Relaxed structures from a DFT study of the gas-phase ligand exchange Cu(iPr-amd) + Al(CH3)2Cl → CuCl + Al(iPr-amd)(CH3)2; iPr-amd: N,N'-diisopropylacetamidinate

They can include metastable forms and fragments. Learned potentials proposed many of the starting structures.

The products' complex (1 Al, 10 C, 1 Cl, 1 Cu, 23 H and 2 N atoms, singlet), relaxed in ωB97X-D3(BJ):
38
pbc="F F F"
Cu 0.862 2.055 -0.483
C 1.414 -0.95 1.881
H 2.063 -0.076 2.06
H 2.037 -1.808 1.601
H 0.872 -1.178 2.808
C 0.47 -0.57 0.787
N 0.591 -0.907 -0.498
C 1.695 -1.646 -1.09
H 1.989 -2.464 -0.409
C 1.201 -2.268 -2.394
H 1.996 -2.855 -2.878
H 0.337 -2.926 -2.214
H 0.889 -1.478 -3.098
C 2.903 -0.735 -1.319
H 2.641 0.07 -2.025
H 3.75 -1.301 -1.74
H 3.228 -0.253 -0.384
N -0.58 0.239 0.947
C -0.99 0.846 2.205
H -0.093 1.029 2.82
C -1.626 2.199 1.895
H -2.485 2.071 1.214
H -0.892 2.868 1.42
H -1.989 2.685 2.813
C -1.954 -0.071 2.963
H -2.254 0.38 3.922
H -2.861 -0.248 2.362
H -1.494 -1.049 3.172
Al -0.889 0.221 -0.936
C -2.533 -0.529 -1.661
H -3.387 0.161 -1.546
H -2.801 -1.468 -1.149
H -2.448 -0.755 -2.738
C -0.454 1.88 -2.063
H 0.269 2.721 -2.192
H -0.342 1.312 -3.004
H -1.446 2.361 -2.085
Cl 2.31 2.438 1.034

An intermediate (1 Al, 10 C, 1 Cl, 1 Cu, 23 H and 2 N atoms, singlet), relaxed in ωB97X-D3(BJ):
38
pbc="F F F"
Cu -0.538 -1.77 1.351
C 1.484 0.034 -1.813
H 2.446 -0.5 -1.832
H 0.916 -0.277 -2.701
H 1.674 1.108 -1.899
C 0.693 -0.303 -0.562
N 0.457 0.651 0.372
C 1.5 1.68 0.582
H 2.398 1.379 0.02
C 1.077 3.063 0.083
H 1.903 3.783 0.192
H 0.218 3.441 0.653
H 0.788 3.027 -0.979
C 1.906 1.69 2.058
H 2.247 0.692 2.369
H 1.061 1.972 2.703
H 2.721 2.411 2.231
N 0.219 -1.512 -0.384
C 0.243 -2.536 -1.429
H 1.134 -2.409 -2.066
C -1.011 -2.439 -2.3
H -1.912 -2.566 -1.679
H -1.011 -3.215 -3.081
H -1.086 -1.455 -2.788
C 0.348 -3.902 -0.756
H 1.251 -3.963 -0.129
H -0.532 -4.077 -0.111
H 0.384 -4.711 -1.502
Al -1.233 0.768 1.29
C -1.663 2.484 2.137
H -2.556 2.312 2.765
H -0.897 2.928 2.791
H -1.949 3.246 1.391
C -2.658 0.017 0.148
H -3.612 0.524 0.38
H -2.842 -1.064 0.264
H -2.447 0.19 -0.922
Cl -1.123 -0.7 3.155

The reactants' complex (1 Al, 10 C, 1 Cl, 1 Cu, 23 H and 2 N atoms, singlet), relaxed in ωB97X-D3(BJ):
38
pbc="F F F"
Cu 0.441 -1.303 1.579
C -0.412 -0.528 -2.422
H -0.378 0.475 -2.859
H 0.371 -1.125 -2.902
H -1.383 -0.984 -2.674
C -0.212 -0.497 -0.919
N 0.258 -1.552 -0.294
C 0.795 -2.727 -0.982
H 0.23 -2.921 -1.909
C 2.271 -2.51 -1.322
H 2.408 -1.639 -1.981
H 2.701 -3.396 -1.816
H 2.839 -2.307 -0.4
C 0.607 -3.94 -0.073
H -0.455 -4.081 0.179
H 0.979 -4.857 -0.555
H 1.172 -3.803 0.867
N -0.52 0.616 -0.212
C -1.405 1.624 -0.836
H -1.92 1.153 -1.685
C -2.509 2.039 0.138
H -3.229 2.704 -0.364
H -2.106 2.576 1.006
H -3.052 1.153 0.501
C -0.616 2.823 -1.368
H -1.287 3.55 -1.853
H -0.088 3.338 -0.554
H 0.141 2.505 -2.101
Al 0.471 1.087 1.388
C 0.083 2.807 2.24
H 0.027 3.672 1.561
H 0.915 3.009 2.938
H -0.841 2.794 2.842
C 0.293 -0.148 3.191
H 0.474 -1.163 3.625
H -0.689 0.165 3.577
H 1.071 0.472 3.662
Cl 2.553 0.919 0.787
